Relaxed structures: SnS on HfSe3

In the stack, the two sheets are strained by up to about 3% to share a cell.

The stack (Hf10S12Se30Sn12), relaxed in r2SCAN+rVV10:
64
Lattice="9.1266 0 0 3.0737 11.1996 0 0 0 26.5676" pbc="T T F"
Se 1.149 0.05 7.014
Se 2.514 1.975 7.014
Se 7.24 2.289 7.015
Se 8.606 4.214 7.014
Se 4.205 4.531 7.015
Se 5.571 6.456 7.015
Se 10.294 6.768 7.014
Se 2.533 8.692 7.013
Se 7.257 9.009 7.014
Se 8.624 10.934 7.015
Hf 9.44 2.133 8.614
Hf 6.405 4.373 8.615
Hf 3.369 6.612 8.614
Hf 9.459 8.851 8.614
Hf 6.423 11.092 8.614
Se 4.879 2.135 9.59
Se 1.84 4.37 9.593
Se 7.931 6.612 9.599
Se 4.897 8.853 9.592
Se 10.985 11.09 9.589
Se 1.832 1.012 10.567
Se 7.923 3.253 10.57
Se 4.888 5.493 10.567
Se 10.977 7.731 10.566
Se 7.941 9.971 10.569
Hf 6.396 1.01 11.54
Hf 3.359 3.244 11.543
Hf 9.448 5.488 11.548
Hf 3.382 9.977 11.543
Hf 6.413 7.737 11.55
Se 8.593 0.875 13.125
Se 4.196 1.149 13.13
Se 2.548 5.336 13.111
Se 4.197 7.884 13.131
Se 10.318 10.126 13.148
Se 5.553 3.092 13.159
Se 1.16 3.411 13.168
Se 7.235 5.655 13.153
Se 8.623 7.572 13.161
Se 5.576 9.813 13.167
Sn 0.415 0.005 16.612
Sn 3.951 1.886 16.622
Sn 7.518 3.739 16.592
Sn 1.932 5.62 16.627
Sn 5.507 7.474 16.609
Sn 9.038 9.347 16.603
S 6.545 1.251 17.007
S 0.981 3.118 17.029
S 4.527 4.995 17.008
S 8.091 6.847 17.032
S 2.512 8.716 17.008
S 6.074 10.591 17.029
S 7.313 4.06 19.137
S 0.206 0.329 19.152
S 3.765 2.199 19.171
S 1.75 5.929 19.174
S 5.296 7.797 19.15
S 8.854 9.66 19.154
Sn 6.749 0.948 19.559
Sn 1.176 2.815 19.573
Sn 4.735 4.683 19.561
Sn 8.285 6.547 19.574
Sn 2.714 8.416 19.561
Sn 6.272 10.282 19.571
